Relaxed structures: amorphous Ga27Ge5Te47Se21

A learned potential made each cell by melting and quenching, and DFT then relaxed it at 0 K.

A cell of the glass, with its volume free (Ga26Ge5Se21Te46), relaxed in r2SCAN+rVV10:
98
Lattice="14.5908 0 0 0 14.5908 0 0 0 14.5908" pbc="T T T"
Te 0.057 1.193 0.298
Se 0.494 4.891 0.374
Te 2.009 9.306 0.358
Ga 4.132 2.181 0.491
Ga 8.178 2.594 0.652
Ga 12.792 5.354 0.727
Te 10.232 12.317 0.849
Te 8.135 10.432 0.873
Ga 0.841 7.035 1.325
Te 8.241 5.085 1.416
Te 2.858 13.007 1.438
Te 3.676 4.616 1.481
Se 13.05 7.656 1.556
Ga 10.922 1.834 1.786
Te 12.482 14.421 2.156
Ga 5.931 5.602 2.308
Te 5.428 8.169 2.326
Te 4.025 0.647 2.548
Se 11.722 4.096 2.581
Se 8.685 1.41 2.817
Se 14.207 11.143 2.798
Ga 9.055 13.536 2.798
Ga 1.546 9.622 3.034
Te 10.488 8.836 3.5
Te 6.996 12.097 3.592
Te 0.918 3.226 3.672
Se 1.278 7.305 3.75
Ga 12.208 10.629 4.154
Te 11.174 13.225 4.509
Ge 13.182 3.873 4.581
Te 5.795 4.294 4.693
Te 2.91 10.908 4.871
Te 0.496 14.288 4.972
Se 9.611 5.162 5.085
Ge 3.51 7.586 5.064
Ga 0.343 11.7 5.211
Se 11.875 2.261 5.719
Se 7.044 8.231 5.721
Ga 9.339 9.147 5.712
Te 13.24 6.196 5.845
Ga 2.289 2.935 5.876
Ga 7.541 5.802 5.931
Te 4.209 1.043 6.052
Se 13.219 10.461 6.328
Te 7.297 12.8 6.297
Te 8.417 0.768 6.429
Te 3.726 5.142 6.415
Ga 13.57 0.944 6.782
Te 9.795 11.573 6.798
Ge 10.872 5.918 6.925
Te 2.253 8.871 7.067
Ga 2.069 14.578 7.18
Se 10.11 8.063 7.841
Te 0.929 2.283 8.044
Te 6.467 1.829 8.089
Ga 7.527 7.939 8.163
Se 1.955 12.447 8.227
Se 6.99 5.574 8.288
Te 12.528 14.095 8.732
Te 10.996 4.314 8.933
Te 1.331 6.978 9.115
Te 6.309 9.936 9.21
Ga 0.034 12.712 9.587
Ga 8.625 4.563 9.936
Se 13.428 10.548 9.935
Te 4.094 0.113 10.039
Te 8.85 12.652 9.953
Te 3.823 6.423 10.327
Te 8.307 1.94 10.409
Te 4.242 2.846 10.382
Ga 4.454 8.941 10.725
Ga 0.634 9.066 10.794
Te 13.03 1.986 10.859
Ge 12.734 6.225 11.02
Te 9.653 10.183 11.234
Se 2.595 10.314 11.225
Te 14.48 4.227 11.452
Ga 6.424 3.105 11.862
Te 7.296 5.556 11.941
Ga 12.052 11.342 11.915
Se 0.702 13.106 11.943
Te 7.064 13.195 12.05
Ga 2.875 14.188 12.248
Te 11.319 13.844 12.297
Se 14.393 7.568 12.529
Ga 13.703 0.161 12.725
Se 5.842 8.94 12.797
Ga 7.575 10.865 12.997
Te 2.251 2.014 13.211
Te 11.154 5.383 13.152
Te 3.724 5.804 13.445
Te 10.199 7.965 13.622
Te 4.333 12.602 13.75
Se 6.262 1.777 13.938
Ga 12.714 8.665 13.946
Se 13.161 10.945 13.963
Se 10.24 2.165 14.108
Ge 4.391 8.119 14.549

A cell of the glass, with its volume free (Ga28Ge5Se21Te48), relaxed in r2SCAN+rVV10:
102
Lattice="14.7595 0 0 0 14.7595 0 0 0 14.7595" pbc="T T T"
Ga 10.591 0.461 0.077
Ga 0.852 3.896 0.095
Se 13.838 11.637 0.151
Se 9.829 10.584 0.477
Se 12.904 8.162 0.727
Se 8.378 14.243 0.68
Ga 8.497 6.45 0.762
Se 1.325 1.679 1.073
Se 2.516 11.756 1.082
Ga 4.821 12.778 1.067
Se 4.586 4.588 1.179
Te 10.817 5.471 1.47
Se 4.076 8.441 1.462
Se 12.356 0.584 1.594
Te 0.609 5.611 1.948
Se 7.776 2.989 2.149
Ga 11.514 9.59 2.075
Te 4.608 0.402 2.173
Ga 3.108 6.248 2.182
Te 6.55 11.322 2.361
Ga 7.128 0.627 2.569
Te 7.05 7.145 2.816
Ga 2.98 10.146 2.904
Ga 6.172 4.667 2.991
Se 12.155 11.647 3.067
Ga 9.681 4.042 3.23
Te 0.81 8.994 3.702
Te 10.095 8.46 4.067
Ga 14.038 10.983 4.349
Te 4.802 11.132 4.521
Se 8.102 14.503 4.536
Se 0.856 12.817 4.572
Te 11.192 2.54 4.681
Te 3.588 6.514 4.789
Se 0.326 1.763 5.146
Te 4.834 4.08 5.115
Te 13.56 6.407 5.407
Te 9.121 4.946 5.749
Te 11.865 14.112 5.752
Te 8.956 10.952 5.9
Ge 14.435 14.354 5.913
Te 3.813 14.719 5.88
Ga 11.837 8.318 6
Ga 11.747 4.633 6.064
Te 7.243 7.229 6.279
Ga 6.504 14.456 6.264
Se 13.197 10.262 6.609
Te 2.314 10.743 6.803
Ga 11.351 11.831 6.934
Ga 1.071 2.66 7.236
Te 7.134 1.984 7.64
Se 1.512 4.995 7.648
Ga 8.684 9.039 7.78
Te 7.159 12.421 7.788
Ge 2.871 13.098 7.809
Te 9.727 1.088 7.926
Te 3.477 1.86 7.968
Ga 14.108 5.88 7.977
Te 5.874 5.972 8.333
Te 10.799 7.649 8.31
Te 0.359 13.885 8.426
Se 12.31 4.291 8.475
Te 3.827 9.205 8.584
Te 13.771 1.959 8.861
Ga 9.191 13.566 9.172
Se 11.05 12.1 9.265
Ge 8.903 4.176 9.816
Te 4.428 13.378 9.847
Te 13.789 7.781 9.869
Te 7.641 9.742 10.036
Te 6.326 3.252 10.28
Ga 6.586 7.429 10.412
Te 2.049 4.573 10.586
Ga 3.758 10.976 10.572
Ge 1.849 8.196 10.785
Te 1.093 10.93 10.761
Te 10.363 2.321 11.073
Ga 0.244 2.77 11.168
Te 1.74 0.69 11.625
Te 8.476 6.065 11.775
Se 12.777 6.345 11.766
Te 8.598 13.359 11.832
Te 4.448 7.468 11.954
Se 12.227 10.068 11.975
Te 5.592 1.401 12.24
Te 11.314 13.8 12.602
Te 5.016 10.395 12.84
Ga 14.501 10.323 12.974
Te 2.938 4.174 13.249
Te 0.003 13.741 13.176
Te 13.49 3.255 13.307
Ga 11.881 8.06 13.323
Ga 7.818 0.706 13.357
Se 5.179 13.011 13.468
Te 1.082 8.158 13.56
Te 9.549 2.691 13.727
Te 9.218 8.456 13.693
Ge 3.096 1.474 13.912
Ga 11.674 11.488 13.877
Te 6.629 5.343 13.969
Ga 2.985 9.743 14.495
Ga 14.05 0.989 14.718

A cell of the glass, with its volume free (Ga26Ge5Se21Te46), relaxed in r2SCAN+rVV10:
98
Lattice="14.616 0 0 0 14.616 0 0 0 14.616" pbc="T T T"
Ga 2.257 13.751 0.024
Te 5.769 4.299 0.147
Se 4.137 7.897 0.16
Ga 4.141 10.332 0.242
Te 11.041 6.686 0.451
Te 8.275 0.067 1.113
Se 13.039 10.662 1.17
Ga 1.987 3.784 1.441
Ga 2.155 7.579 1.383
Ga 0.834 11.317 1.441
Ga 10.703 1.028 1.524
Se 14.114 3.824 1.457
Ga 5.014 2.132 1.555
Te 7.642 8.965 1.761
Ga 13.917 8.585 2.014
Se 1.388 13.454 2.219
Te 5.913 6.997 2.632
Se 4.171 10.89 2.588
Se 2.972 2.12 2.776
Te 10.574 3.368 2.808
Se 1.436 9.385 2.943
Te 6.43 11.939 2.903
Te 12.628 14.422 2.89
Se 2.339 5.762 2.957
Se 9.796 11.468 3.122
Ga 12.173 11.832 3.11
Te 7.048 1.608 3.219
Ga 0.034 5.077 3.491
Ge 9.569 8.148 3.525
Te 12.853 7.016 3.829
Te 8.002 5.897 4.221
Te 5.387 14.202 4.205
Te 11.892 3.045 5.233
Te 13.646 11.227 5.201
Te 0.117 3.249 5.326
Te 9.171 10.317 5.328
Ga 11.932 0.316 5.419
Te 5.384 9.09 5.443
Ge 14.113 8.527 5.778
Te 5.648 5.022 6.048
Te 9.623 13.991 6.059
Ga 11.496 10.66 6.594
Te 3.68 12.735 6.563
Te 1.843 6.711 6.656
Se 13.885 14.473 6.722
Te 3.014 4.077 7.155
Ga 6.339 7.363 7.239
Se 12.034 8.361 7.205
Te 6.191 11.829 7.235
Ge 3.397 8.883 7.252
Te 5.493 1.402 7.586
Te 9.324 3.359 7.757
Te 8.783 7.18 7.977
Ga 6.774 3.593 8.084
Te 2.037 11.05 8.079
Ga 9.324 0.779 8.226
Te 13.182 5.426 8.466
Se 11.639 11.598 8.818
Ga 13.097 13.62 8.779
Ga 0.66 6.766 9.149
Te 4.862 8.116 9.343
Ga 12.759 9.431 9.297
Te 7.04 14.576 9.392
Se 0.195 2.393 9.553
Ga 6.036 10.533 9.601
Ga 2.215 3.616 9.834
Se 0.451 9.107 9.783
Te 11.476 0.827 9.899
Se 8.411 10.628 9.875
Se 6.112 4.588 10.132
Ga 8.023 6.012 10.186
Te 0.424 12.933 10.377
Se 3.554 1.766 10.802
Ga 12.249 5.863 10.828
Ga 1.24 0.748 10.885
Te 2.327 5.933 10.883
Te 10.029 4.448 10.969
Te 4.641 11.967 11.268
Te 11.772 8.425 11.496
Ga 9.25 9.398 11.74
Te 7.582 1.686 11.756
Se 13.624 4.615 12.333
Ge 10.988 14.402 12.299
Te 7.661 7.384 12.516
Te 12.213 12.109 12.621
Te 8.474 13.777 12.678
Ga 3.044 2.01 13.172
Ge 9.462 5.548 13.337
Se 0.91 0.828 13.391
Te 6.153 11.118 13.409
Te 1.909 11.232 13.664
Te 11.718 1.748 13.823
Te 9.918 10.997 13.771
Se 2.823 4.27 13.905
Te 4.69 0.239 14.261
Ga 13.339 5.532 14.449
Te 8.424 3.412 14.528
Se 0.15 7.58 14.596

A cell of the glass, with its volume free (Ga28Ge5Se21Te48), relaxed in r2SCAN+rVV10:
102
Lattice="14.8554 0 0 0 14.8554 0 0 0 14.8554" pbc="T T T"
Te 5.614 2.081 0.224
Ga 6.898 7.515 0.166
Te 4.953 9.199 0.16
Te 13.841 4.75 0.601
Se 8.499 11.262 0.643
Se 12.267 12.558 0.618
Ga 12.851 14.843 0.604
Ga 7.069 13.264 0.781
Ge 11.887 3.093 1.091
Te 8.82 0.216 1.267
Te 9.586 4.431 1.328
Se 4.811 12.967 1.503
Ga 10.173 12.846 1.7
Te 6.58 5.605 1.9
Te 12.937 8.798 2.314
Te 3.805 2.771 2.418
Te 10.271 8.243 2.628
Ga 13.931 6.309 2.684
Se 1.428 6.551 2.743
Te 12.6 1.294 2.848
Te 2.328 10.517 2.854
Te 6.449 9.016 3.3
Ga 4.491 13.976 3.611
Te 1.891 14.501 3.596
Te 5.829 1.396 3.882
Te 9.573 3.519 3.971
Ga 1.81 8.284 4.289
Te 13.371 12.208 4.339
Te 9.732 12.266 4.263
Te 8.939 0.083 4.488
Ga 4.371 10.144 4.509
Ga 1.086 12.148 4.527
Te 1.436 3.36 4.608
Se 12.78 5.47 4.688
Ga 10.877 7.071 4.934
Ga 13.063 9.717 4.91
Te 8.666 5.764 5.301
Te 5.548 12.407 5.45
Te 7.943 9.117 5.601
Ga 1.453 1.073 5.835
Se 3.657 8.289 5.79
Se 0.134 8.755 5.994
Ga 14.35 6.432 6.309
Ga 5.222 1.886 6.425
Se 11.43 8.848 6.433
Te 5.345 4.417 6.645
Te 1.776 5.218 6.605
Se 14.261 0.146 6.757
Te 9.494 0.865 7.13
Te 1.551 11.971 7.058
Ga 3.776 13.17 7.208
Se 3.309 0.745 7.432
Te 12.705 2.067 7.386
Te 6.26 8.464 7.739
Te 6.9 0.71 8.165
Te 12.311 12.465 8.291
Te 12.877 6.307 8.546
Se 8.628 11.652 8.569
Se 8.97 4.312 8.778
Te 4.803 4.247 9.324
Se 4.684 12.052 9.26
Ga 8 9.37 9.45
Ga 7.116 3.082 9.588
Te 14.58 4.341 9.703
Se 9.802 7.867 9.713
Se 0.486 9.879 9.679
Te 11.859 1.304 10.042
Ge 10.613 11.719 10.07
Ga 14.163 12.044 10.064
Te 0.932 14.214 10.118
Te 1.862 6.186 10.243
Ga 13.509 8.353 10.27
Ge 6.99 12.517 10.271
Ga 10.122 3.34 10.57
Ge 11.287 9.375 10.777
Ga 3.343 13.383 10.801
Se 3.561 8.35 11.155
Se 4.406 0.663 11.274
Ga 6.771 14.748 11.429
Ga 1.729 9.777 11.801
Te 7.007 10.269 11.77
Se 9.855 13.131 11.87
Te 7.989 2.144 11.958
Te 14.604 6.688 12.112
Ga 12.824 2.69 12.231
Te 11.307 4.804 12.349
Se 13.375 12.087 12.316
Te 6.222 5.83 12.504
Ga 0.472 13.368 12.615
Te 0.505 2.539 12.694
Te 2.736 11.935 12.954
Te 8.657 7.388 13.133
Ga 9.166 11.206 13.159
Ga 4.087 7.39 13.323
Te 11.004 9.344 13.405
Se 6.156 13.422 13.382
Te 0.512 8.727 13.828
Ge 4.159 0.025 13.863
Se 11.546 1.51 14.037
Te 2.792 5.328 14.214
Te 0.542 0.393 14.49
Ga 5.226 4.647 14.668

A cell of the glass, with its volume free (Ga26Ge5Se21Te46), relaxed in r2SCAN+rVV10:
98
Lattice="14.6549 0 0 0 14.6549 0 0 0 14.6549" pbc="T T T"
Te 2.72 13.982 0.127
Te 9.503 5.442 0.181
Te 6.342 11.442 0.351
Te 13.746 13.735 0.513
Te 9.304 13.865 0.665
Se 3.874 2.95 0.933
Te 5.876 6.946 0.92
Ga 3.762 5.325 1.201
Te 2.683 9.782 1.309
Se 11.932 2.259 1.554
Se 10.078 9.618 1.605
Ga 12.444 10.2 1.875
Ga 2.808 12.368 2.111
Te 7.927 3.252 2.162
Ga 9.758 1.413 2.333
Ga 9.83 12.004 2.42
Se 13.775 8.271 2.607
Te 6.171 0.019 2.785
Te 4.688 8.496 2.887
Ga 0.976 9.696 3.378
Se 0.738 12.129 3.413
Ge 13.484 13.838 3.536
Te 1.269 3.6 3.568
Se 11.134 5.627 3.643
Se 11.968 11.844 3.622
Te 3.06 5.868 3.696
Ga 9.259 9.198 3.942
Te 7.845 11.418 3.991
Te 7.61 7.126 4.118
Te 4.368 13.051 4.144
Se 2.169 1.305 4.327
Se 10.166 0.371 4.419
Te 6.659 2.298 4.489
Ga 12.468 7.374 4.477
Ge 7.931 14.364 5.035
Se 12.495 2.64 5.239
Te 2.284 8.945 5.498
Se 11.149 9.126 5.576
Ga 14.475 3.981 5.738
Ga 10.938 4.433 5.699
Te 6.569 9.481 6.264
Te 14.204 6.591 6.417
Ge 8.282 6.444 6.545
Te 2.697 11.561 6.598
Te 14.066 13.739 6.603
Ga 2.369 1.754 6.7
Te 8.567 3.858 6.669
Te 3.978 3.759 7.1
Te 10.016 12.217 7.101
Te 5.567 14.371 7.072
Ga 13.084 1.354 7.283
Ga 10.163 7.78 7.365
Se 0.403 2.803 7.787
Te 11.919 5.775 7.821
Te 6.107 7.154 7.876
Ga 12.454 12.225 8.038
Se 13.742 10.046 8.099
Te 2.983 14.291 8.154
Te 6.215 11.054 8.621
Ga 1.453 10.645 8.659
Se 11.233 1.29 8.804
Te 7.477 0.366 9.109
Te 2.865 8.359 9.058
Ga 8.511 12.426 9.172
Se 9.789 8.784 9.468
Ga 7.413 8.873 9.518
Ga 3.865 3.67 9.648
Te 6.3 4.554 10.14
Se 12.338 12.579 10.413
Ga 13.8 10.661 10.538
Se 13.089 3.907 10.552
Te 1.851 5.26 10.642
Ge 12.463 1.653 10.784
Se 1.36 11.624 10.805
Ga 5.803 0.176 11.143
Te 3.522 1.565 11.203
Te 14.382 14.641 11.34
Se 4.931 12.599 11.559
Te 3.65 8.858 11.662
Te 9.171 12.115 11.662
Te 13.788 8.376 11.825
Te 6.566 8.611 12.003
Ge 0.062 4.054 12.278
Te 9.68 6.68 12.322
Ga 3.342 6.309 12.541
Ga 6.886 11.324 12.475
Te 10.586 1.84 12.645
Te 5.749 5.039 12.797
Te 11.378 8.729 13.085
Se 6.514 0.845 13.41
Te 0.495 1.814 13.378
Ga 4.721 2.588 13.417
Ga 5.076 13.432 13.958
Te 13.575 5.367 14.189
Ga 11.491 3.818 14.304
Te 13.578 11.106 14.367
Se 2.116 6.467 14.52
Ga 11.573 0.376 14.648

A cell of the glass, with its volume free (Ga28Ge5Se21Te48), relaxed in r2SCAN+rVV10:
102
Lattice="14.8168 0 0 0 14.8168 0 0 0 14.8168" pbc="T T T"
Ga 2.115 0.939 0.028
Ga 6.133 11.056 0.008
Se 10.353 6.902 0.126
Te 8.185 3.724 0.239
Te 4.543 5.257 0.175
Se 3.861 10.259 0.576
Se 9.751 0.935 0.802
Ga 10.677 4.545 0.759
Se 6.481 13.307 0.879
Te 7.672 9.247 1.111
Se 2.737 13.822 1.415
Te 1.496 2.91 1.564
Te 1.654 7.367 1.73
Ga 0.327 9.71 1.72
Ge 0.236 13.247 1.69
Se 12.864 9.035 1.822
Te 10.969 12.121 2.123
Ga 3.908 3.435 2.174
Te 5.824 1.709 2.438
Te 14.204 5.694 2.868
Ga 10.348 14.687 2.864
Te 7.518 5.989 2.996
Ga 3.432 10.492 3.011
Se 11.35 4.363 3.051
Ga 7.084 12.706 3.148
Te 8.687 10.587 3.327
Te 12.57 0.999 3.441
Se 1.155 11.246 3.39
Te 3.767 8.006 3.76
Ge 6.687 3.672 3.923
Ge 13.163 7.967 3.885
Ga 9.818 5.867 4.182
Te 4.715 12.461 4.269
Te 8.291 14.531 4.49
Te 4.28 4.489 4.726
Se 1.104 0.071 4.912
Te 12.921 11.877 5.025
Te 10.946 7.997 5.134
Te 0.301 4.549 5.206
Ga 13.599 14.388 5.327
Te 0.255 8.718 5.417
Te 6.167 8.791 5.513
Te 8.315 2.56 5.622
Te 10.392 12.218 6.191
Te 12.027 3.96 6.468
Ga 5.247 11.088 6.492
Te 9.305 4.968 6.717
Ga 4.31 2.908 6.865
Ga 2.154 0.323 6.962
Te 4.859 0.32 7.021
Ga 0.088 6.672 6.974
Te 2.713 10.762 7.306
Se 2.007 2.704 7.736
Te 12.402 14.723 7.776
Se 2.355 6.478 7.928
Te 5.857 7.786 8.108
Te 13.514 10.521 8.201
Te 7.007 11.982 8.193
Se 5.678 4.212 8.263
Ga 10.885 10.921 8.403
Te 13.113 2.593 8.519
Te 9.854 8.563 8.539
Ga 3.347 8.614 8.653
Se 13.353 6.525 8.837
Te 8.895 1.577 9.04
Te 1.669 13.462 8.991
Ga 7.569 9.601 9.076
Ga 13.849 12.911 9.257
Ga 6.499 2.529 9.682
Ga 13.674 8.606 10.007
Te 4.738 0.551 10.085
Ga 2.653 2.199 10.05
Ge 1.538 6.256 10.425
Se 0.749 0.727 10.47
Te 9.992 12.104 10.668
Ga 9.478 14.606 10.882
Te 3.368 8.207 11.231
Te 9.575 6.072 11.307
Se 2.674 4.047 11.531
Te 10.678 2.299 11.569
Se 13.432 12.834 11.557
Se 6.695 3.828 11.712
Te 7.843 9.258 11.776
Te 0.556 8.847 11.996
Te 12.311 9.271 12.196
Te 6.056 11.324 12.254
Se 2.747 12.666 12.291
Ga 0.639 13.814 12.318
Se 7.648 0.031 12.523
Ga 8.348 2.373 12.808
Ga 11.64 6.846 12.769
Ga 4.568 3.54 13.015
Te 13.729 5.338 13.144
Te 4.312 0.978 13.32
Te 6.24 7.37 13.497
Ge 8.458 5.981 13.646
Te 12.325 3.125 14.061
Se 14.739 0.251 14.199
Te 10.243 11.942 14.287
Ga 2.495 12.069 14.543
Ga 8.622 13.942 14.59
Se 0.176 11.321 14.721
